Relaxed structures from a DFT study of CH3NHCHCH2 adsorbed on Co(0001)

They can include metastable forms and reference structures, such as a clean host or a free molecule. Learned potentials proposed many of the starting structures, and made any amorphous part.

A slab (C3Co64H7N, net moment 103.1 μB), relaxed in rev-vdW-DF2 with the first 32 atoms held:
75
Lattice="9.913 0 0 -4.9565 8.5849 0 0 0 22.5" pbc="T T F"
Co 0 1.431 6
Co 2.478 1.431 6
Co 4.957 1.431 6
Co 7.435 1.431 6
Co -1.239 3.577 6
Co 1.239 3.577 6
Co 3.717 3.577 6
Co 6.196 3.577 6
Co -2.478 5.723 6
Co 0 5.723 6
Co 2.478 5.723 6
Co 4.957 5.723 6
Co -3.717 7.87 6
Co -1.239 7.87 6
Co 1.239 7.87 6
Co 3.717 7.87 6
Co 1.239 0.715 8.001
Co 3.717 0.715 8.001
Co 6.196 0.715 8.001
Co 8.674 0.715 8.001
Co 0 2.862 8.001
Co 2.478 2.862 8.001
Co 4.957 2.862 8.001
Co 7.435 2.862 8.001
Co -1.239 5.008 8.001
Co 1.239 5.008 8.001
Co 3.717 5.008 8.001
Co 6.196 5.008 8.001
Co -2.478 7.154 8.001
Co 0 7.154 8.001
Co 2.478 7.154 8.001
Co 4.957 7.154 8.001
Co 0.009 1.431 10.036
Co 4.951 1.418 10.04
Co 7.446 1.43 10.03
Co -1.228 3.581 10.045
Co 1.245 3.571 10.032
Co 3.723 3.576 10.03
Co 6.206 3.57 10.021
Co -2.465 5.72 10.039
Co 0.005 5.729 10.04
Co 2.488 5.721 10.029
Co 4.963 5.724 10.029
Co -3.708 7.867 10.037
Co 1.23 7.853 10.046
Co 3.723 7.868 10.036
Co 2.499 1.42 10.051
Co -1.23 7.877 10.083
Co 6.237 0.716 11.944
Co 4.969 2.877 11.948
Co 1.232 0.718 11.964
Co 8.686 0.716 11.982
Co 0.013 2.86 11.981
Co 2.477 2.877 11.97
Co 7.443 2.866 11.97
Co -1.219 5.004 12.001
Co 1.266 5.003 11.962
Co 3.722 5.01 11.974
Co 6.175 4.984 11.954
Co -2.522 7.119 11.997
Co 2.487 7.149 11.974
Co 4.945 7.15 11.976
Co 3.735 0.767 12.082
Co 0.005 7.171 12.099
C -1.253 6.579 13.672
H -2.349 6.853 13.839
C -0.347 7.668 13.992
N 3.992 0.397 14.11
H -1.061 5.611 14.169
H 3.028 0.31 14.458
H 5.75 1.477 14.541
H 0.507 7.508 14.659
H 4.231 2.323 14.928
C 4.737 1.349 14.955
H 4.808 0.984 15.994

A slab (C3Co64H7N, net moment 103.2 μB), relaxed in rev-vdW-DF2 with the first 32 atoms held:
75
Lattice="9.913 0 0 -4.9565 8.5849 0 0 0 22.5" pbc="T T F"
Co 0 1.431 6
Co 2.478 1.431 6
Co 4.957 1.431 6
Co 7.435 1.431 6
Co -1.239 3.577 6
Co 1.239 3.577 6
Co 3.717 3.577 6
Co 6.196 3.577 6
Co -2.478 5.723 6
Co 0 5.723 6
Co 2.478 5.723 6
Co 4.957 5.723 6
Co -3.717 7.87 6
Co -1.239 7.87 6
Co 1.239 7.87 6
Co 3.717 7.87 6
Co 1.239 0.715 8.001
Co 3.717 0.715 8.001
Co 6.196 0.715 8.001
Co 8.674 0.715 8.001
Co 0 2.862 8.001
Co 2.478 2.862 8.001
Co 4.957 2.862 8.001
Co 7.435 2.862 8.001
Co -1.239 5.008 8.001
Co 1.239 5.008 8.001
Co 3.717 5.008 8.001
Co 6.196 5.008 8.001
Co -2.478 7.154 8.001
Co 0 7.154 8.001
Co 2.478 7.154 8.001
Co 4.957 7.154 8.001
Co 0.004 1.425 10.029
Co 2.493 1.425 10.043
Co 4.96 1.423 10.043
Co 7.443 1.424 10.029
Co -1.232 3.589 10.041
Co 1.249 3.567 10.027
Co 3.727 3.573 10.036
Co 6.204 3.572 10.033
Co 2.495 5.723 10.025
Co 4.968 5.72 10.034
Co -3.712 7.862 10.032
Co -1.23 7.862 10.04
Co 1.231 7.851 10.047
Co 3.722 7.866 10.038
Co -2.456 5.72 10.064
Co -0.007 5.727 10.068
Co 1.286 5.001 11.935
Co 1.222 0.733 11.962
Co 3.739 0.718 12.005
Co 6.225 0.716 11.967
Co 8.678 0.712 11.98
Co 0.02 2.841 11.959
Co 7.434 2.849 11.967
Co 2.491 2.857 11.981
Co 4.965 2.858 11.975
Co 3.732 5.001 11.979
Co 6.189 4.999 11.966
Co 2.491 7.148 11.972
Co 4.951 7.147 11.976
Co -2.511 7.176 11.985
Co -1.228 4.958 12.077
Co 0.013 7.152 12.106
C -1.259 7.681 13.701
H -2.341 7.371 13.842
C -0.295 6.643 13.998
N -0.815 5.28 14.086
H 3.854 0.074 14.189
H -0.023 4.647 14.254
H 0.555 6.86 14.658
H -2.771 5.552 14.871
H -2.061 3.945 15.126
C -1.844 5.022 15.123
H -1.489 5.341 16.117

A slab (C3Co64H7N, net moment 103.1 μB), relaxed in rev-vdW-DF2 with the first 32 atoms held:
75
Lattice="9.913 0 0 -4.9565 8.5849 0 0 0 22.5" pbc="T T F"
Co 0 1.431 6
Co 2.478 1.431 6
Co 4.957 1.431 6
Co 7.435 1.431 6
Co -1.239 3.577 6
Co 1.239 3.577 6
Co 3.717 3.577 6
Co 6.196 3.577 6
Co -2.478 5.723 6
Co 0 5.723 6
Co 2.478 5.723 6
Co 4.957 5.723 6
Co -3.717 7.87 6
Co -1.239 7.87 6
Co 1.239 7.87 6
Co 3.717 7.87 6
Co 1.239 0.715 8.001
Co 3.717 0.715 8.001
Co 6.196 0.715 8.001
Co 8.674 0.715 8.001
Co 0 2.862 8.001
Co 2.478 2.862 8.001
Co 4.957 2.862 8.001
Co 7.435 2.862 8.001
Co -1.239 5.008 8.001
Co 1.239 5.008 8.001
Co 3.717 5.008 8.001
Co 6.196 5.008 8.001
Co -2.478 7.154 8.001
Co 0 7.154 8.001
Co 2.478 7.154 8.001
Co 4.957 7.154 8.001
Co -0.003 1.417 10.035
Co 2.487 1.431 10.032
Co 4.966 1.427 10.03
Co -1.252 3.564 10.049
Co 1.25 3.579 10.024
Co 3.722 3.58 10.031
Co -2.472 5.722 10.037
Co 0.002 5.72 10.041
Co 2.485 5.724 10.034
Co 4.964 5.716 10.037
Co -3.707 7.864 10.03
Co -1.233 7.866 10.037
Co 1.244 7.874 10.041
Co 3.726 7.882 10.048
Co 7.46 1.43 10.069
Co 6.22 3.559 10.051
Co 0.043 2.879 11.926
Co 4.917 2.875 11.947
Co 1.264 0.712 11.96
Co 3.716 0.714 11.975
Co 6.177 0.727 11.98
Co 2.479 2.863 11.98
Co -1.229 5.008 11.977
Co 1.246 5.013 11.981
Co 3.715 5.015 11.981
Co 6.189 5.013 11.975
Co 2.474 7.142 11.962
Co 4.973 7.145 11.967
Co -2.47 7.156 11.979
Co 0.003 7.157 11.983
Co 8.707 0.697 12.075
Co 7.412 2.888 12.12
C 7.359 1.916 13.937
N 8.516 1.057 14.085
C 7.459 3.33 14.107
H 6.424 1.399 14.208
H -0.573 1.615 14.337
H 6.567 3.866 14.447
H -1.513 3.751 14.479
H 2.555 7.897 14.707
H 4.309 7.913 15.018
C 3.397 8.523 15.036
H 8.163 0.313 16.056

A slab (C3Co64H7N, net moment 103 μB), relaxed in rev-vdW-DF2 with the first 32 atoms held:
75
Lattice="9.913 0 0 -4.9565 8.5849 0 0 0 22.5" pbc="T T F"
Co 0 1.431 6
Co 2.478 1.431 6
Co 4.957 1.431 6
Co 7.435 1.431 6
Co -1.239 3.577 6
Co 1.239 3.577 6
Co 3.717 3.577 6
Co 6.196 3.577 6
Co -2.478 5.723 6
Co 0 5.723 6
Co 2.478 5.723 6
Co 4.957 5.723 6
Co -3.717 7.87 6
Co -1.239 7.87 6
Co 1.239 7.87 6
Co 3.717 7.87 6
Co 1.239 0.715 8.001
Co 3.717 0.715 8.001
Co 6.196 0.715 8.001
Co 8.674 0.715 8.001
Co 0 2.862 8.001
Co 2.478 2.862 8.001
Co 4.957 2.862 8.001
Co 7.435 2.862 8.001
Co -1.239 5.008 8.001
Co 1.239 5.008 8.001
Co 3.717 5.008 8.001
Co 6.196 5.008 8.001
Co -2.478 7.154 8.001
Co 0 7.154 8.001
Co 2.478 7.154 8.001
Co 4.957 7.154 8.001
Co 0.01 1.43 10.032
Co 2.48 1.426 10.03
Co 4.966 1.435 10.039
Co 7.445 1.429 10.034
Co -1.232 3.575 10.033
Co 3.723 3.575 10.039
Co 6.201 3.571 10.042
Co -2.472 5.723 10.031
Co 0.021 5.71 10.046
Co 4.944 5.711 10.046
Co -3.713 7.862 10.037
Co -1.236 7.862 10.027
Co 1.245 7.868 10.027
Co 3.73 7.871 10.027
Co 1.256 3.587 10.065
Co 2.486 5.705 10.067
Co 2.497 7.187 11.943
Co 1.233 0.701 11.974
Co 3.729 0.682 11.956
Co 6.204 0.724 11.97
Co 8.684 0.723 11.976
Co 2.482 2.805 11.988
Co -0.004 2.854 11.964
Co 4.978 2.871 12.004
Co 7.444 2.86 11.975
Co -1.246 5.003 11.969
Co 6.217 5.024 11.966
Co -2.476 7.151 11.98
Co -0.005 7.172 11.954
Co 4.96 7.154 11.971
Co 1.216 5.05 12.083
Co 3.721 5.004 12.1
C 3.594 3.61 13.676
H 2.807 2.805 13.848
C 3.124 4.945 13.997
N 1.68 5.09 14.11
H 4.537 3.286 14.155
H 1.257 4.219 14.456
H 1.654 7.155 14.534
H 3.7 5.602 14.657
C 1.241 6.221 14.947
H 0.146 6.287 14.913
H 1.583 6.097 15.989

A slab (C3Co64H7N, net moment 103.1 μB), relaxed in rev-vdW-DF2 with the first 32 atoms held:
75
Lattice="9.913 0 0 -4.9565 8.5849 0 0 0 22.5" pbc="T T F"
Co 0 1.431 6
Co 2.478 1.431 6
Co 4.957 1.431 6
Co 7.435 1.431 6
Co -1.239 3.577 6
Co 1.239 3.577 6
Co 3.717 3.577 6
Co 6.196 3.577 6
Co -2.478 5.723 6
Co 0 5.723 6
Co 2.478 5.723 6
Co 4.957 5.723 6
Co -3.717 7.87 6
Co -1.239 7.87 6
Co 1.239 7.87 6
Co 3.717 7.87 6
Co 1.239 0.715 8.001
Co 3.717 0.715 8.001
Co 6.196 0.715 8.001
Co 8.674 0.715 8.001
Co 0 2.862 8.001
Co 2.478 2.862 8.001
Co 4.957 2.862 8.001
Co 7.435 2.862 8.001
Co -1.239 5.008 8.001
Co 1.239 5.008 8.001
Co 3.717 5.008 8.001
Co 6.196 5.008 8.001
Co -2.478 7.154 8.001
Co 0 7.154 8.001
Co 2.478 7.154 8.001
Co 4.957 7.154 8.001
Co 0.009 1.426 10.029
Co 2.485 1.429 10.03
Co 4.969 1.426 10.038
Co 7.44 1.435 10.04
Co -1.248 3.557 10.042
Co 1.244 3.574 10.037
Co 3.727 3.573 10.037
Co -2.485 5.711 10.04
Co 0.012 5.722 10.03
Co 2.487 5.722 10.036
Co 4.976 5.711 10.049
Co -3.712 7.867 10.03
Co -1.228 7.861 10.024
Co 1.249 7.872 10.046
Co 3.723 7.862 10.032
Co 6.206 3.583 10.083
Co -1.194 5.008 11.936
Co 1.245 0.715 11.976
Co 3.698 0.69 11.956
Co 6.213 0.709 11.999
Co 8.702 0.706 11.962
Co 4.919 2.827 11.991
Co 0.01 2.856 11.973
Co 2.469 2.856 11.975
Co 1.251 5.007 11.983
Co 3.71 5.008 11.964
Co -2.462 7.167 11.953
Co 0.005 7.154 11.977
Co 2.491 7.151 11.981
Co 4.959 7.168 11.97
Co 7.445 2.869 12.099
Co 6.204 5.056 12.079
C 6.178 2.325 13.684
H 5.093 2.637 13.829
C 7.138 3.366 13.995
N 6.609 4.726 14.091
H 6.328 1.349 14.18
H -2.514 5.361 14.258
H 7.98 3.145 14.663
H 4.656 4.446 14.877
C 5.585 4.971 15.134
H 5.37 6.048 15.153
H 5.941 4.637 16.123
